Relaxed point defects in Co4GeB (Pnma)

Each is one defect in a periodic cell, named by the atoms that it adds and removes. Nearby atoms may have rearranged, and its site needn't be the most stable one. Unless it was free, the lattice is the bulk crystal's, which may come from another functional.

One Ge vacancy (B16Co64Ge15), relaxed in r2SCAN:
95
Lattice="6.1021 -5.5379 0 12.2042 0 0 24.4083 0 14.5835" pbc="T T T"
Co 16.157 -3.458 0.568
Co 10.057 -3.443 0.569
Co 3.955 -0.711 0.569
Co 10.055 -0.696 0.568
B 7.667 -3.459 0.834
B 13.769 -0.694 0.834
Co 18.316 -4.846 0.945
B 13.734 -3.455 0.873
B 7.632 -0.699 0.873
Co 12.199 -4.846 0.965
Co 6.11 -2.101 0.97
Co 12.212 -2.052 0.97
Co 14.524 -4.846 2.123
Co 20.643 -4.846 2.082
Co 8.429 -2.091 2.12
Co 14.531 -2.062 2.12
Ge 10.69 -4.846 2.749
Ge 16.813 -4.846 2.708
Ge 10.7 -2.088 2.748
Ge 16.802 -2.066 2.748
Co 12.675 -3.452 3.007
Co 18.86 -3.534 3.016
Co 6.573 -0.701 3.007
Co 12.758 -0.62 3.016
Co 15.663 -3.48 4.285
Co 21.623 -3.522 4.284
Co 9.561 -0.673 4.285
Co 15.521 -0.632 4.284
Ge 13.695 -4.846 4.643
Ge 19.767 -2.121 4.663
Ge 13.665 -2.032 4.663
Co 17.696 -4.846 5.165
Co 23.614 -4.846 5.205
Co 11.393 -2.146 5.162
Co 17.495 -2.008 5.162
Co 21.169 -4.846 6.211
Co 27.5 -4.846 6.344
Co 15.237 -2.097 6.348
Co 21.339 -2.056 6.348
B 16.805 -3.452 6.398
B 22.796 -3.488 6.436
B 16.694 -0.665 6.436
B 22.907 -0.701 6.398
Co 25.282 -3.496 6.738
Co 19.133 -3.413 6.715
Co 13.031 -0.74 6.715
Co 19.18 -0.658 6.738
Co 23.475 -4.846 7.826
Co 29.606 -4.846 7.826
Co 23.484 -2.109 7.845
Co 17.382 -2.045 7.845
B 19.722 -4.846 8.094
B 19.816 -2.068 8.136
B 25.918 -2.086 8.136
B 25.922 -4.846 8.154
Co 21.297 -3.506 8.189
Co 27.449 -3.467 8.233
Co 21.346 -0.686 8.233
Co 15.195 -0.647 8.189
Co 25.135 -3.466 9.388
Co 31.238 -3.449 9.392
Co 19.033 -0.688 9.388
Co 25.136 -0.704 9.392
Ge 22.854 -3.472 9.952
Ge 28.967 -3.466 9.985
Ge 22.865 -0.688 9.985
Ge 28.956 -0.681 9.952
Co 27.001 -4.846 10.299
Co 33.08 -4.846 10.276
Co 20.904 -2.087 10.278
Co 27.006 -2.066 10.278
Co 30.075 -4.846 11.577
Co 36.165 -4.846 11.57
Co 23.957 -2.083 11.569
Co 30.059 -2.071 11.569
Ge 25.924 -3.457 11.896
Ge 32.033 -3.455 11.901
Ge 25.931 -0.699 11.901
Ge 32.026 -0.697 11.896
Co 28.203 -3.47 12.484
Co 34.312 -3.463 12.477
Co 22.101 -0.683 12.484
Co 28.21 -0.69 12.477
Co 30.509 -3.457 13.646
Co 24.407 -0.696 13.646
B 28.98 -4.846 13.74
B 35.072 -4.846 13.748
Co 36.607 -3.46 13.655
B 28.977 -2.08 13.729
B 35.079 -2.073 13.729
Co 30.505 -0.693 13.655
Co 32.691 -4.846 14.014
Co 38.767 -4.846 14.047
Co 26.567 -2.087 14.031
Co 32.669 -2.067 14.031

Cu in place of one Co atom (B16Co63CuGe16, net moment 1.4 μB), relaxed in r2SCAN:
96
Lattice="6.1021 -5.5379 0 12.2042 0 0 24.4083 0 14.5835" pbc="T T T"
Co 10.029 -3.467 0.558
Co 16.127 -3.463 0.566
Co 3.927 -0.683 0.558
Co 10.025 -0.687 0.566
Co 12.217 -4.844 0.939
Co 18.319 -4.844 0.945
B 7.637 -3.457 0.854
B 13.742 -3.461 0.859
Co 6.112 -2.067 0.94
Co 12.214 -2.084 0.94
B 7.639 -0.69 0.86
B 13.739 -0.693 0.855
Co 14.494 -4.844 2.118
Co 20.597 -4.844 2.107
Co 8.393 -2.077 2.115
Co 14.495 -2.073 2.115
Ge 10.664 -4.844 2.662
Ge 16.765 -4.844 2.665
Ge 10.664 -2.073 2.664
Ge 16.766 -2.077 2.664
Co 12.603 -3.46 3.023
Co 18.707 -3.458 3.021
Co 6.501 -0.691 3.023
Co 12.604 -0.692 3.021
Co 15.727 -3.46 4.312
Co 21.83 -3.459 4.304
Co 9.625 -0.691 4.312
Co 15.727 -0.692 4.304
Ge 13.746 -4.844 4.579
Ge 19.847 -4.844 4.575
Ge 13.745 -2.076 4.578
Ge 19.847 -2.075 4.578
Co 17.573 -4.844 5.193
Co 23.674 -4.844 5.188
Co 11.471 -2.074 5.19
Co 17.573 -2.077 5.19
Co 21.366 -4.844 6.344
Co 15.26 -2.068 6.347
Co 21.362 -2.083 6.347
Co 27.462 -4.844 6.353
B 16.797 -3.461 6.452
B 22.906 -3.463 6.45
B 16.803 -0.688 6.45
B 22.899 -0.69 6.452
Co 19.21 -3.46 6.726
Co 25.311 -3.463 6.725
Co 13.108 -0.691 6.726
Co 19.209 -0.687 6.725
Co 17.427 -2.08 7.848
Co 23.529 -2.07 7.848
Co 23.525 -4.845 7.862
Co 29.636 -4.844 7.859
B 19.799 -4.844 8.13
B 25.947 -4.844 8.133
B 19.831 -2.078 8.127
B 25.933 -2.073 8.127
Co 21.36 -3.466 8.237
Co 27.48 -3.449 8.24
Co 15.258 -0.685 8.237
Co 21.378 -0.702 8.24
Co 25.188 -3.457 9.398
Co 31.259 -3.44 9.398
Co 19.086 -0.693 9.398
Co 25.157 -0.711 9.398
Ge 28.998 -3.475 10.006
Ge 22.923 -3.413 9.96
Ge 22.895 -0.676 10.006
Ge 29.025 -0.737 9.96
Co 27.018 -4.844 10.283
Cu 33.148 -4.844 10.326
Co 20.918 -2.077 10.292
Co 27.02 -2.074 10.292
Co 36.178 -4.844 11.542
Co 30.129 -4.844 11.581
Co 23.992 -2.077 11.571
Co 30.094 -2.073 11.571
Ge 25.936 -3.473 11.915
Ge 32.026 -3.418 11.941
Ge 25.924 -0.733 11.941
Ge 32.038 -0.678 11.915
Co 28.208 -3.459 12.476
Co 34.303 -3.446 12.46
Co 22.106 -0.691 12.477
Co 28.201 -0.704 12.46
Co 36.582 -3.465 13.638
Co 30.479 -0.685 13.638
B 28.961 -4.844 13.733
B 35.052 -4.844 13.712
Co 30.477 -3.455 13.659
B 28.956 -2.074 13.738
B 35.058 -2.077 13.738
Co 24.375 -0.696 13.659
Co 32.667 -4.844 14.01
Co 38.77 -4.845 14.025
Co 26.568 -2.08 14.028
Co 32.67 -2.069 14.028

Cu in place of one Ge atom (B16Co64CuGe15, net moment 1.7 μB), relaxed in r2SCAN:
96
Lattice="6.1021 -5.5379 0 12.2042 0 0 24.4083 0 14.5835" pbc="T T T"
Co 10.037 -3.463 0.561
Co 16.143 -3.462 0.567
Co 3.935 -0.687 0.561
Co 10.041 -0.689 0.566
B 7.654 -3.459 0.834
B 13.743 -3.458 0.846
B 7.642 -0.692 0.845
B 13.756 -0.691 0.833
Co 18.305 -4.844 0.938
Co 6.109 -2.073 0.939
Co 12.211 -2.077 0.939
Co 12.215 -4.844 0.951
Co 14.501 -4.844 2.116
Co 20.6 -4.844 2.115
Co 8.403 -2.077 2.114
Co 14.505 -2.073 2.114
Ge 10.675 -4.845 2.673
Ge 16.765 -4.845 2.719
Ge 10.67 -2.074 2.685
Ge 16.772 -2.075 2.684
Co 18.742 -3.467 2.934
Co 12.641 -0.683 2.934
Co 12.659 -3.44 3.009
Co 6.559 -0.71 3.009
Co 21.839 -3.478 4.331
Co 15.651 -3.442 4.3
Co 9.547 -0.708 4.3
Co 15.736 -0.673 4.331
Ge 13.718 -4.843 4.61
Cu 19.818 -4.844 4.609
Ge 19.818 -2.214 4.607
Ge 13.716 -1.937 4.608
Co 17.504 -4.845 5.197
Co 23.68 -4.844 5.188
Co 11.449 -2.057 5.181
Co 17.551 -2.094 5.181
Co 21.409 -4.844 6.358
Co 27.442 -4.844 6.356
Co 15.26 -2.052 6.354
Co 21.361 -2.099 6.354
B 16.768 -3.452 6.452
B 22.934 -3.454 6.46
B 16.831 -0.696 6.458
B 22.869 -0.699 6.452
Co 19.197 -3.474 6.72
Co 25.306 -3.453 6.722
Co 13.096 -0.677 6.72
Co 19.204 -0.697 6.721
Co 23.536 -4.845 7.861
Co 29.623 -4.845 7.85
Co 17.428 -2.079 7.86
Co 23.53 -2.071 7.86
B 19.811 -4.844 8.135
B 25.932 -4.844 8.131
B 19.823 -2.083 8.126
B 25.926 -2.068 8.126
Co 21.357 -3.466 8.247
Co 27.467 -3.453 8.236
Co 15.255 -0.685 8.247
Co 21.365 -0.699 8.236
Co 25.161 -3.458 9.394
Co 31.263 -3.456 9.399
Co 19.059 -0.693 9.394
Co 25.161 -0.695 9.399
Ge 22.884 -3.46 10.004
Ge 28.984 -3.461 9.999
Ge 22.882 -0.689 9.999
Ge 28.986 -0.69 10.004
Co 27.003 -4.844 10.277
Co 33.104 -4.844 10.283
Co 20.902 -2.074 10.283
Co 27.004 -2.076 10.283
Co 30.107 -4.844 11.568
Co 36.214 -4.844 11.561
Co 24.007 -2.074 11.567
Co 30.109 -2.077 11.567
Ge 25.952 -3.463 11.916
Ge 32.052 -3.46 11.917
Ge 25.95 -0.691 11.917
Ge 32.054 -0.688 11.916
Co 28.222 -3.46 12.473
Co 34.323 -3.463 12.474
Co 22.12 -0.69 12.473
Co 28.221 -0.687 12.474
Co 30.498 -3.457 13.643
Co 36.602 -3.464 13.641
Co 24.396 -0.694 13.643
Co 30.501 -0.686 13.641
B 28.974 -4.844 13.73
B 35.076 -4.844 13.734
B 28.97 -2.073 13.732
B 35.072 -2.077 13.733
Co 32.67 -4.844 14.02
Co 38.779 -4.843 14.029
Co 26.573 -2.08 14.019
Co 32.675 -2.072 14.019

Cu in place of one B atom (B15Co64CuGe16, net moment 1.7 μB), relaxed in r2SCAN:
96
Lattice="6.1021 -5.5379 0 12.2042 0 0 24.4083 0 14.5835" pbc="T T T"
Co 10.044 -3.456 0.575
Co 16.144 -3.457 0.573
Co 3.942 -0.695 0.575
Co 10.042 -0.693 0.573
Co 12.21 -4.844 0.943
B 7.639 -3.46 0.862
B 13.736 -3.461 0.857
Co 6.109 -2.075 0.947
Co 12.211 -2.075 0.947
B 7.634 -0.689 0.857
B 13.741 -0.691 0.862
Co 18.315 -4.844 0.952
Co 14.493 -4.844 2.111
Co 20.592 -4.844 2.117
Co 8.389 -2.073 2.108
Co 14.491 -2.078 2.108
Ge 10.654 -4.844 2.672
Ge 16.76 -4.844 2.671
Ge 10.655 -2.082 2.672
Ge 16.757 -2.069 2.671
Co 12.595 -3.472 3.004
Co 18.7 -3.456 3.014
Co 6.494 -0.678 3.003
Co 12.598 -0.695 3.014
Co 15.694 -3.458 4.285
Co 21.779 -3.473 4.289
Co 9.591 -0.692 4.284
Co 15.677 -0.678 4.288
Ge 13.73 -2.111 4.54
Ge 19.832 -2.04 4.54
Ge 13.712 -4.844 4.582
Ge 19.841 -4.844 4.566
Co 17.539 -4.845 5.133
Co 11.426 -2.128 5.141
Co 17.528 -2.021 5.141
Co 23.638 -4.844 5.192
Co 27.438 -4.844 6.332
Co 15.238 -2.071 6.328
Co 21.339 -2.079 6.328
Co 21.385 -4.844 6.377
B 16.762 -3.442 6.388
B 22.864 -0.709 6.389
B 22.898 -3.461 6.473
Co 19.121 -3.362 6.482
Co 13.019 -0.789 6.482
B 16.796 -0.69 6.473
Co 25.282 -3.495 6.713
Co 19.18 -0.655 6.713
Co 29.531 -4.844 7.763
Co 17.461 -2.106 7.841
Co 23.563 -2.045 7.841
Co 23.524 -4.844 7.902
B 25.954 -4.844 8.149
B 19.79 -2.126 8.057
B 25.893 -2.025 8.058
Cu 19.671 -4.845 8.157
Co 27.461 -3.445 8.228
Co 21.359 -0.705 8.228
Co 21.446 -3.354 8.263
Co 15.345 -0.797 8.263
Co 25.216 -3.433 9.392
Co 19.113 -0.718 9.392
Co 31.306 -3.193 9.617
Co 25.204 -0.958 9.617
Ge 29.038 -3.495 9.948
Ge 22.936 -0.654 9.947
Ge 22.956 -3.435 9.996
Ge 29.058 -0.716 9.997
Co 27.067 -4.844 10.308
Co 33.144 -4.845 10.252
Co 27.15 -2.121 10.384
Co 21.048 -2.03 10.384
Co 30.089 -4.844 11.613
Co 36.172 -4.844 11.609
Co 23.947 -2.082 11.633
Co 30.049 -2.069 11.633
Ge 25.94 -3.469 11.896
Ge 32.057 -3.445 11.933
Ge 25.955 -0.706 11.933
Ge 32.042 -0.681 11.896
Co 28.217 -3.466 12.503
Co 34.317 -3.456 12.506
Co 22.115 -0.685 12.503
Co 28.215 -0.694 12.506
Co 30.516 -3.466 13.663
Co 36.622 -3.462 13.654
Co 24.414 -0.685 13.663
Co 30.52 -0.688 13.654
B 28.983 -4.844 13.761
B 35.083 -4.844 13.758
B 28.99 -2.077 13.756
B 35.092 -2.073 13.756
Co 32.683 -4.844 14.035
Co 38.782 -4.844 14.033
Co 26.577 -2.075 14.034
Co 32.679 -2.075 14.035
